Relaxed crystal structures

KCu2NbS4 (Ama2), relaxed in r2SCANh:
{"group": "Ama2", "cell": {"a": 7.46, "b": 18.428, "c": 5.509}, "sites": [["K", "4b", 0.25, 0.1785, 0], ["Cu", "4a", 0, 0, 0.2718], ["Cu", "4b", 0.25, 0.3955, 0.2517], ["Nb", "4b", 0.25, 0.3888, 0.7516], ["S", "4b", 0.25, 0.292, 0.4956], ["S", "4b", 0.25, 0.4936, 0.5175], ["S", "8c", -0.0017, 0.1058, 0.4966]]}

KCu2TaS4 (Ama2), relaxed in r2SCANh:
{"group": "Ama2", "cell": {"a": 7.481, "b": 18.446, "c": 5.514}, "sites": [["K", "4b", 0.25, 0.1786, 0], ["Cu", "4a", 0, 0, 0.2695], ["Cu", "4b", 0.25, 0.3949, 0.2497], ["Ta", "4b", 0.25, 0.3891, 0.7495], ["S", "4b", 0.25, 0.2919, 0.497], ["S", "4b", 0.25, 0.4933, 0.5152], ["S", "8c", -0.0023, 0.1064, 0.4929]]}

TlCu2NbS4 (Ama2), relaxed in r2SCANh:
{"group": "Ama2", "cell": {"a": 7.419, "b": 18.406, "c": 5.528}, "sites": [["Tl", "4b", 0.25, 0.1813, 0], ["Cu", "4a", 0, 0, 0.2228], ["Cu", "4b", 0.25, 0.3946, 0.2035], ["Nb", "4b", 0.25, 0.3883, 0.7031], ["S", "4b", 0.25, 0.2914, 0.4477], ["S", "4b", 0.25, 0.4929, 0.4682], ["S", "8c", -0.0004, 0.1059, 0.4476]]}

NaCu2TaS4 (Ama2), relaxed in r2SCANh:
{"group": "Ama2", "cell": {"a": 7.571, "b": 18.409, "c": 5.558}, "sites": [["Na", "4b", 0.25, 0.1719, 0.08], ["Cu", "4a", 0, 0, 0.155], ["Cu", "4b", 0.25, 0.3963, 0.1412], ["Ta", "4b", 0.25, 0.3901, 0.639], ["S", "4b", 0.25, 0.2938, 0.3871], ["S", "4b", 0.25, 0.495, 0.4071], ["S", "8c", -0.0067, 0.1048, 0.3845]]}

NaCu2TaSe4 (Ama2), relaxed in r2SCANh:
{"group": "Ama2", "cell": {"a": 7.781, "b": 18.943, "c": 5.7}, "sites": [["Na", "4b", 0.25, 0.1741, 0.08], ["Cu", "4a", 0, 0, 0.197], ["Cu", "4b", 0.25, 0.3933, 0.1847], ["Ta", "4b", 0.25, 0.3911, 0.6823], ["Se", "4b", 0.25, 0.2893, 0.4362], ["Se", "4b", 0.25, 0.4977, 0.438], ["Se", "8c", 0.002, 0.1069, 0.4312]]}

TlCu2TaS4 (Ama2), relaxed in r2SCANh:
{"group": "Ama2", "cell": {"a": 7.442, "b": 18.447, "c": 5.535}, "sites": [["Tl", "4b", 0.25, 0.1813, 0], ["Cu", "4a", 0, 0, 0.2183], ["Cu", "4b", 0.25, 0.394, 0.1995], ["Ta", "4b", 0.25, 0.3888, 0.6989], ["S", "4b", 0.25, 0.2915, 0.4475], ["S", "4b", 0.25, 0.4926, 0.4637], ["S", "8c", -0.0012, 0.1064, 0.4418]]}

NaCu2NbS4 (Ama2), relaxed in r2SCANh:
{"group": "Ama2", "cell": {"a": 7.549, "b": 18.349, "c": 5.55}, "sites": [["Na", "4b", 0.25, 0.171, 0], ["Cu", "4a", 0, 0, 0.0801], ["Cu", "4b", 0.25, 0.3968, 0.0659], ["Nb", "4b", 0.25, 0.3896, 0.5639], ["S", "4b", 0.25, 0.2936, 0.3081], ["S", "4b", 0.25, 0.4954, 0.3322], ["S", "8c", 0.0059, 0.3955, 0.811]]}

KCu2NbSe4 (Ama2), relaxed in r2SCANh:
{"group": "Ama2", "cell": {"a": 7.737, "b": 19.109, "c": 5.683}, "sites": [["K", "4b", 0.25, 0.1825, 0], ["Cu", "4a", 0, 0, 0.2591], ["Cu", "4b", 0.25, 0.3941, 0.2422], ["Nb", "4b", 0.25, 0.3909, 0.7424], ["Se", "4b", 0.25, 0.29, 0.4904], ["Se", "4b", 0.25, 0.4965, 0.4981], ["Se", "8c", 0.0042, 0.1067, 0.4902]]}

KCu2TaSe4 (Ama2), relaxed in r2SCANh:
{"group": "Ama2", "cell": {"a": 7.754, "b": 19.134, "c": 5.682}, "sites": [["K", "4b", 0.25, 0.1828, 0], ["Cu", "4a", 0, 0, 0.2566], ["Cu", "4b", 0.25, 0.3937, 0.24], ["Ta", "4b", 0.25, 0.3914, 0.74], ["Se", "4b", 0.25, 0.2902, 0.4915], ["Se", "4b", 0.25, 0.4964, 0.4952], ["Se", "8c", 0.0038, 0.1072, 0.4864]]}
